Relaxed surfaces of In3GaSb4 (P-43m)

Miller indices refer to the conventional cell with roughly a = 6.5 Å. A slab's termination, or an adsorbate's site, needn't be the most stable one. Unless it was free, the lattice is the bulk crystal's, which may come from another functional.

A (100) slab (4 Ga, 12 In and 16 Sb atoms), relaxed in r2SCAN+rVV10:
32
Lattice="9.0759 0 0 0 9.0759 0 0 0 27.1753" pbc="T T F"
In 0 4.538 8.506
Sb 2.512 0 8.559
Sb 6.564 0 8.559
Sb 2.668 4.538 8.609
Sb 6.408 4.538 8.609
Ga 0 0 8.659
In 2.298 2.261 10.358
In 6.778 2.261 10.358
In 2.298 6.815 10.358
In 6.778 6.815 10.358
Sb 0 2.171 12.015
Sb 0 6.905 12.015
Sb 4.538 2.343 12.072
Sb 4.538 6.733 12.072
In 0 4.538 13.544
Ga 0 0 13.588
In 4.538 0 13.632
Ga 4.538 4.538 13.588
Sb 2.343 4.538 15.103
Sb 6.733 4.538 15.103
Sb 2.171 0 15.16
Sb 6.905 0 15.16
In 2.261 2.298 16.818
In 6.815 2.298 16.818
In 2.261 6.778 16.818
In 6.815 6.778 16.818
Ga 0 0 18.517
Sb 0 2.512 18.616
Sb 4.538 2.668 18.566
Sb 4.538 6.408 18.566
Sb 0 6.564 18.616
In 4.538 0 18.669

A (100) slab (2 Ga, 6 In and 8 Sb atoms), relaxed in r2SCAN+rVV10:
16
Lattice="6.4177 0 0 0 6.4177 0 0 0 27.1753" pbc="T T F"
In 0 3.209 8.527
Sb 4.634 1.206 8.698
Sb 1.783 5.212 8.698
In 3.209 3.209 10.293
Ga 0 0 10.392
Sb 1.55 1.565 11.925
Sb 4.868 4.853 11.925
In 3.209 0 13.588
In 0 3.209 13.588
Sb 4.868 1.565 15.251
Sb 1.55 4.853 15.251
Ga 0 0 16.783
In 3.209 3.209 16.883
Sb 1.783 1.206 18.478
Sb 4.634 5.212 18.478
In 0 3.209 18.648

A (100) slab with Ga2In2Sb4 beyond the crystal's formula (3 Ga, 5 In and 8 Sb atoms), relaxed in r2SCAN+rVV10:
16
Lattice="6.4177 0 0 0 6.4177 0 0 0 27.1753" pbc="T T F"
Ga 0 0 8.63
Sb 1.781 1.781 8.577
Sb 4.637 4.637 8.577
In 3.209 0 10.359
In 0 3.209 10.359
Sb 4.876 1.542 12.042
Sb 1.542 4.876 12.042
Ga 0 0 13.588
In 3.209 3.209 13.588
Sb 1.542 1.542 15.134
Sb 4.876 4.876 15.134
In 3.209 0 16.817
In 0 3.209 16.817
Ga 0 0 18.545
Sb 4.637 1.781 18.598
Sb 1.781 4.637 18.598

A (100) slab with In4Sb4 beyond the crystal's formula (1 Ga, 7 In and 8 Sb atoms), relaxed in r2SCAN+rVV10:
16
Lattice="6.4177 0 0 0 6.4177 0 0 0 27.1753" pbc="T T F"
In 3.209 3.209 8.46
Sb 1.319 1.319 8.607
Sb 5.099 5.099 8.607
In 3.209 0 10.359
In 0 3.209 10.359
Sb 4.871 1.547 12.043
Sb 1.547 4.871 12.043
Ga 0 0 13.588
In 3.209 3.209 13.588
Sb 1.547 1.547 15.132
Sb 4.871 4.871 15.132
In 3.209 0 16.816
In 0 3.209 16.816
Sb 5.099 1.319 18.568
Sb 1.319 5.099 18.568
In 3.209 3.209 18.716

A (100) slab with In6Sb2 beyond the crystal's formula (4 Ga, 18 In and 18 Sb atoms), relaxed in r2SCAN+rVV10:
40
Lattice="6.4177 0 0 0 12.8353 0 0 0 33.593" pbc="T T F"
Sb 4.509 8.509 8.54
In 2.614 10.513 9.304
In 3.512 0.221 10.175
In 0.044 9.704 10.268
In 3.579 6.948 10.634
In 5.552 2.172 10.82
Sb 4.941 4.797 11.887
Sb 1.581 1.363 12.025
Sb 1.388 7.9 12.082
Sb 4.927 11.297 12.056
In 3.143 3.239 13.492
In 3.201 9.592 13.527
Ga 0.004 6.236 13.639
Ga 0.061 12.713 13.677
Sb 4.844 1.508 15.053
Sb 4.857 7.874 15.071
Sb 1.551 4.774 15.208
Sb 1.582 11.182 15.213
In 3.209 0.001 16.796
In 0 3.049 16.796
In 3.209 6.402 16.796
In 0 9.474 16.796
Sb 4.867 4.774 18.385
Sb 4.836 11.182 18.38
Sb 1.573 1.508 18.54
Sb 1.561 7.874 18.522
Ga 6.356 12.713 19.916
Ga 6.414 6.236 19.954
In 3.274 3.239 20.1
In 3.217 9.592 20.066
Sb 5.029 7.9 21.511
Sb 1.491 11.297 21.537
Sb 4.837 1.363 21.568
Sb 1.477 4.797 21.706
In 0.865 2.172 22.773
In 2.839 6.948 22.959
In 6.374 9.704 23.325
In 2.905 0.221 23.418
In 3.803 10.513 24.289
Sb 1.909 8.509 25.053

A (100) slab with In8Sb6 beyond the crystal's formula (2 Ga, 14 In and 14 Sb atoms), relaxed in r2SCAN+rVV10:
30
Lattice="9.0759 0 0 0 9.0759 0 0 0 27.1753" pbc="T T F"
Sb 1.88 4.588 8.478
Sb 1.874 0.052 8.631
In 4.546 0.051 8.565
Sb 7.253 0.064 8.566
In 8.267 4.591 9.29
In 2.231 2.422 10.277
In 2.216 6.759 10.279
In 6.927 2.257 10.404
In 6.927 6.923 10.381
Sb 4.567 2.479 11.935
Sb 4.566 6.717 11.914
Sb 0.09 2.236 12.138
Sb 0.08 6.903 12.146
In 4.569 0.052 13.418
Ga 0.028 0.028 13.588
Ga 4.613 4.613 13.588
In 0.052 4.569 13.757
Sb 2.236 0.09 15.037
Sb 6.903 0.08 15.029
Sb 2.479 4.567 15.241
Sb 6.717 4.566 15.262
In 2.257 6.927 16.772
In 6.923 6.927 16.794
In 2.422 2.231 16.898
In 6.759 2.216 16.896
In 4.591 8.267 17.885
Sb 0.052 1.874 18.544
In 0.051 4.546 18.611
Sb 0.064 7.253 18.609
Sb 4.588 1.88 18.698

A (100) slab with In4Sb2 beyond the crystal's formula (1 Ga, 7 In and 6 Sb atoms), relaxed in r2SCAN+rVV10:
14
Lattice="6.4177 0 0 0 6.4177 0 0 0 27.1753" pbc="T T F"
Sb 4.612 4.456 8.459
In 2.683 2.545 9.344
In 0.022 3.329 10.303
In 3.486 6.311 10.285
Sb 5.078 1.534 12.035
Sb 1.687 4.936 11.995
Ga 0.161 0 13.588
In 3.338 3.209 13.588
Sb 5.078 4.884 15.141
Sb 1.687 1.482 15.181
In 3.486 0.107 16.89
In 0.022 3.089 16.872
In 2.683 3.873 17.832
Sb 4.612 1.962 18.716

A (100) slab with In4 beyond the crystal's formula (4 Ga, 16 In and 16 Sb atoms), relaxed in r2SCAN+rVV10:
36
Lattice="9.0759 0 0 0 9.0759 0 0 0 27.1753" pbc="T T F"
In 6.733 2.248 6.436
In 6.811 5.223 7.332
In 2.257 1.475 8.094
In 2.251 7.701 8.066
Sb 8.75 2.272 8.753
Sb 4.744 2.52 8.765
Sb 4.715 6.689 8.838
Sb 8.75 6.947 8.771
In 4.686 0.099 10.306
Ga 8.836 0.098 10.352
In 9.045 4.595 10.363
Ga 4.463 4.58 10.457
Sb 2.136 0.076 11.713
Sb 6.69 4.546 11.958
Sb 2.28 4.554 11.953
Sb 6.838 0.066 12.091
In 2.209 6.927 13.448
In 2.205 2.24 13.562
In 6.779 6.794 13.618
In 6.763 2.357 13.72
Sb 4.441 6.8 15.159
Sb 0.009 6.939 15.2
Sb 9.071 2.227 15.328
Sb 4.437 2.385 15.301
In 9.043 4.631 16.823
Ga 4.401 4.657 16.755
In 4.464 9.058 16.844
Ga 9.031 9.071 16.796
Sb 6.634 4.863 18.306
Sb 6.907 8.838 18.397
Sb 2.284 4.771 18.459
Sb 2.044 8.894 18.504
In 6.023 2.279 19.107
In 3.198 2.246 19.166
In 3.878 6.912 19.715
In 6.789 6.792 20.702

A (100) slab with In6Sb10 beyond the crystal's formula (2 Ga, 12 In and 18 Sb atoms), relaxed in r2SCAN+rVV10:
32
Lattice="6.4177 0 0 0 12.8353 0 0 0 30.2677" pbc="T T F"
Sb 5.664 12.758 8.865
In 3.877 10.552 9.549
Sb 4.828 7.933 9.893
Sb 2.409 3.843 10.017
Sb 1.287 11.387 10.437
Sb 4.504 1.845 10.754
In 3.3 6.159 11.596
In 0.35 3.202 11.931
In 6.364 9.258 11.85
In 3.075 12.761 12.252
Sb 4.988 4.855 13.491
Sb 1.628 7.673 13.457
Sb 4.893 11.018 13.565
Sb 1.464 1.47 13.837
In 3.209 3.277 15.134
Ga 0 6.36 15.134
In 3.209 9.353 15.134
Ga 0 12.553 15.134
Sb 4.954 1.47 16.431
Sb 1.525 11.018 16.703
Sb 1.43 4.855 16.776
Sb 4.79 7.673 16.811
In 3.343 12.761 18.016
In 6.068 3.202 18.336
In 0.053 9.258 18.418
In 3.117 6.159 18.672
Sb 1.914 1.845 19.514
Sb 5.131 11.387 19.831
Sb 4.008 3.843 20.251
Sb 1.59 7.933 20.374
In 2.541 10.552 20.719
Sb 0.753 12.758 21.403

A (100) slab with Ga2Sb4 beyond the crystal's formula (6 Ga, 12 In and 20 Sb atoms), relaxed in r2SCAN+rVV10:
38
Lattice="6.4177 0 0 0 12.8353 0 0 0 30.2677" pbc="T T F"
Sb 0.95 8.534 7.237
Sb 5.467 10.719 7.237
In 3.209 9.626 8.643
Ga 0.336 7.002 9.285
Ga 6.081 12.251 9.285
Sb 4.76 1.604 9.958
Sb 1.658 4.814 9.958
Sb 4.652 8.007 10.5
Sb 1.766 11.246 10.5
In 0 3.209 11.653
In 3.359 0.208 11.958
In 3.059 6.21 11.958
In 0 9.626 12.021
Sb 1.502 1.631 13.532
Sb 4.915 4.786 13.532
Sb 1.539 7.902 13.639
Sb 4.879 11.351 13.639
Ga 0 0.085 15.134
In 3.209 3.209 15.134
Ga 0 6.332 15.134
In 3.209 9.626 15.134
Sb 4.879 7.902 16.629
Sb 1.539 11.351 16.629
Sb 4.915 1.631 16.735
Sb 1.502 4.786 16.735
In 0 9.626 18.247
In 3.059 0.208 18.31
In 3.359 6.21 18.31
In 0 3.209 18.615
Sb 1.766 8.007 19.768
Sb 4.652 11.246 19.768
Sb 1.658 1.604 20.31
Sb 4.76 4.814 20.31
Ga 6.081 7.002 20.983
Ga 0.336 12.251 20.983
In 3.209 9.626 21.625
Sb 5.467 8.534 23.031
Sb 0.95 10.719 23.031

A (100) slab with Ga2In4Sb2 beyond the crystal's formula (6 Ga, 16 In and 18 Sb atoms), relaxed in r2SCAN+rVV10:
40
Lattice="6.4177 0 0 0 12.8353 0 0 0 33.593" pbc="T T F"
Sb 5.214 1.98 8.701
In 0.588 4.16 9.371
In 3.179 3.29 10.234
Ga 6.144 6.51 10.354
Ga 6.079 0.556 10.707
In 4.189 8.424 10.721
Sb 4.833 11.182 11.66
Sb 1.579 7.877 11.841
Sb 1.71 1.541 12.021
Sb 4.766 4.818 12.045
In 0.073 9.698 13.46
In 0.007 3.169 13.618
In 3.254 12.607 13.574
In 3.106 6.355 13.695
Sb 4.882 1.417 15.201
Sb 4.922 7.955 15.153
Sb 1.556 11.199 15.298
Sb 1.514 4.794 15.358
In 3.209 3.049 16.796
Ga 0 6.441 16.796
In 3.209 9.478 16.796
Ga 0 12.785 16.796
Sb 4.903 4.794 18.235
Sb 4.861 11.199 18.295
Sb 1.536 1.417 18.392
Sb 1.495 7.955 18.44
In 3.312 6.355 19.898
In 6.411 3.169 19.975
In 3.164 12.607 20.019
In 6.344 9.698 20.133
Sb 1.652 4.818 21.548
Sb 4.708 1.541 21.572
Sb 4.838 7.877 21.752
Sb 1.584 11.182 21.933
Ga 0.339 0.556 22.886
In 2.229 8.424 22.872
Ga 0.274 6.51 23.239
In 3.239 3.29 23.359
In 5.83 4.16 24.221
Sb 1.204 1.98 24.892

A (100) slab with GaIn7 beyond the crystal's formula (4 Ga, 16 In and 12 Sb atoms), relaxed in r2SCAN+rVV10:
32
Lattice="9.0759 0 0 0 9.0759 0 0 0 27.1753" pbc="T T F"
Sb 4.538 2.363 8.519
Sb 4.538 6.713 8.519
In 1.694 2.16 9.355
In 7.382 2.16 9.355
In 1.694 6.915 9.355
In 7.382 6.915 9.355
In 0 4.538 10.054
Ga 0 0 10.219
In 4.538 0 10.221
Ga 4.538 4.538 10.192
Sb 2.349 4.538 11.793
Sb 6.727 4.538 11.793
Sb 2.204 0 11.907
Sb 6.872 0 11.907
In 2.315 2.315 13.588
In 6.761 2.315 13.588
In 2.315 6.761 13.588
In 6.761 6.761 13.588
Sb 0 2.204 15.268
Sb 0 6.872 15.268
Sb 4.538 2.349 15.382
Sb 4.538 6.727 15.382
Ga 0 0 16.956
In 0 4.538 16.955
Ga 4.538 4.538 16.983
In 4.538 0 17.121
In 2.16 1.694 17.82
In 6.915 1.694 17.82
In 2.16 7.382 17.82
In 6.915 7.382 17.82
Sb 2.363 4.538 18.656
Sb 6.713 4.538 18.656

A (100) slab with O added as an adsorbate (2 Ga, 6 In, 1 O and 8 Sb atoms), relaxed in RPBE with the first 11 atoms held:
17
Lattice="6.6101 0 0 0 6.6101 0 0 0 27.5602" pbc="T T F"
In 3.305 0 7.296
Sb 5.345 1.827 7.52
Sb 1.265 4.783 7.52
Ga 0 0 9.243
In 3.305 3.305 9.158
Sb 1.621 1.585 10.823
Sb 4.989 5.025 10.823
In 0 3.305 12.496
In 3.305 0 12.564
Sb 5.025 1.621 14.237
Sb 1.585 4.989 14.237
In 3.431 3.439 15.862
Ga 6.476 6.497 15.877
Sb 2.23 1.001 17.176
Sb 4.438 5.577 17.601
O 1.934 1.521 19.057
In 2.595 3.164 20.213
